Crystal record: Ca2FeRu3Si2P2 (C2)

Ca2FeRu3Si2P2 was built from CaFe2SiP (I4mm; itself a constructed crystal) by replacing 75% of the Fe by Ru in an ordered pattern.

Method
VASP relaxed the cell in r2SCAN, with PBE PAW potentials (Si, P, Ca_sv, Fe, Ru_pv), a 450 eV cutoff, Gaussian smearing of 0.1 eV. A copy was also relaxed with PBEsol (VASP) and the machine-learned potential PET-OMat-S.

Computing times, on virtual CPUs of a shared Intel Xeon server
Method | k-points | One run
r2SCAN (VASP) | 6×7×7 | not given
r2SCAN (GPAW) | 6×7×7 | 4.1 min on 8 CPUs
PBEsol (VASP) | 6×7×7 | not given
mBEEF (VASP) | 6×7×7 | not given
PET-OMat-S | n/a | under 1 s on 1 CPU
PBEsol+DMFT (w2dynamics) | 8×8×6 | not given
One run is the wall time to compute the 10-atom cell from scratch, at fixed geometry with those k-points, plus any analysis of its bands, orbitals and charges, which differs between methods. DMFT's k-points and times are for primitive cells, which can have fewer atoms, and one run covers its bands and all the iterations of its loop.

The properties listed below are for a state with no moment on Fe. The formation energy's elemental references include orthorhombic P. The density of states is a broadened average over interpolated bands, and can be 20% or more from the value at the Fermi level itself.

Properties
Property | Method and value
Formation energy (eV/atom) | r2SCAN gives −0.814, PBEsol gives −0.838, PET-OMat-S gives −0.788
Volume per atom (Å³) | r2SCAN gives 15.93, PBEsol gives 15.61, PET-OMat-S gives 16.16
Bulk modulus (GPa) | PET-OMat-S gives 112
Density of states within 0.4 eV of E_F (states/eV per atom) | r2SCAN gives 0.49, PBEsol gives 0.53

It has no band gap in r2SCAN, and the states at the Fermi level are mainly Ru d and Fe d. Dynamical mean-field theory (PBEsol+DMFT in w2dynamics; U = 6.6 eV and J = 0.82 eV on Fe d; U = 4.7 eV and J = 0.62 eV on Ru d; a static U of 2 eV on P p) describes the paramagnet at 600 K. Such results depend on U and J, and some true Mott insulators stay metals. The paramagnet is a Fermi liquid. It has a mass enhancement of 1.2 and no large unscreened d moment.

Stability
At 0 K, PET-OMat-S finds no imaginary vibration in a supercell of 80 atoms. Its r2SCAN energy of mixing from CaFe2SiP and CaRu2SiP in the I4mm structure is +15 meV/atom.

Structure
Monoclinic, C2 (No. 5), with a = 5.742 Å, b = 9.665 Å, c = 5.742 Å, β = 90.3°
Si 4c (0.244, 0.884, 0.256)
P 4c (0.242, 0.116, 0.743)
Ca 4c (0.249, 0.251, 0.251)
Ru 2b (0, 0.505, 1/2), 2a (0, 0.005, 0), 2a (0, 0.505, 0)
Fe 2b (0, 0.005, 1/2)